Relaxed structures: Pm-3m BaNbO3(100) on Fm-3m TiN(100)

1 cell of BaNbO3(100) on 2 of TiN(100), with [001] along [001]; the film is strained by +3.6% and +3.6% in the plane and −1.7% along its normal. The learned potential PET-MAD placed the film on the substrate, for up to three pairs of terminations. DFT then relaxed up to 6 Å on each side of the interface, with the rest of the substrate held and the rest of the film rigid, and the same atoms of each slab alone.

The interface (3 Ba, 12 N, 3 Nb, 9 O and 12 Ti atoms), relaxed in r2SCAN+rVV10:
39
Lattice="2.9929 2.9929 0 -2.9929 2.9929 0 0 0 35.84" pbc="T T F"
N -2.991 2.993 6.569
N 0.001 2.993 6.569
Ti -1.496 4.487 6.751
Ti 1.497 4.487 6.751
N -1.497 4.488 8.732
N 1.496 4.488 8.732
Ti -0.002 2.991 8.752
Ti 2.991 2.991 8.752
Ti 1.494 1.496 10.832
Ti 1.494 4.489 10.832
N 0 2.992 10.862
N 0 5.984 10.862
N 1.495 1.496 12.935
Ti -0.001 2.992 12.979
Ti 2.991 2.992 12.979
N 1.495 4.489 12.95
Ti 1.495 1.496 15.059
N -0.002 2.993 15.12
N 2.991 2.992 15.12
Ti 1.495 4.489 15.063
N 1.495 1.496 17.154
Ti -0.002 2.992 17.227
Ti 2.991 2.992 17.227
N 1.495 4.489 17.159
O -0.002 2.992 19.343
O 2.99 2.992 19.343
Nb 1.494 4.489 19.302
Ba 1.494 1.496 21.259
O 1.494 4.489 21.336
O -0.003 2.992 23.329
O 2.99 2.992 23.329
Nb 1.493 4.488 23.309
Ba 1.493 1.495 25.274
O 1.493 4.488 25.329
O 0 0.003 27.339
O -0.003 2.993 27.338
Nb -1.498 1.499 27.355
Ba 1.501 1.502 29.129
O 1.484 4.482 29.304

The strained slab of Pm-3m BaNbO3(100) alone (3 Ba, 3 Nb and 9 O atoms), relaxed in r2SCAN+rVV10:
15
Lattice="2.9929 2.9929 0 -2.9929 2.9929 0 0 0 23.04" pbc="T T F"
O -2.936 2.951 6.539
O 0.057 3.042 6.54
Nb 1.369 4.493 6.589
O -1.472 1.5 8.493
Ba 1.454 1.5 8.477
O -0.007 2.999 10.513
O 2.986 2.993 10.513
Nb 1.489 4.492 10.503
Ba 1.492 1.499 12.472
O 1.491 4.492 12.527
O -0.002 0.007 14.538
O -0.005 2.997 14.537
Nb -1.499 1.503 14.554
Ba 1.5 1.506 16.327
O 1.483 4.487 16.502
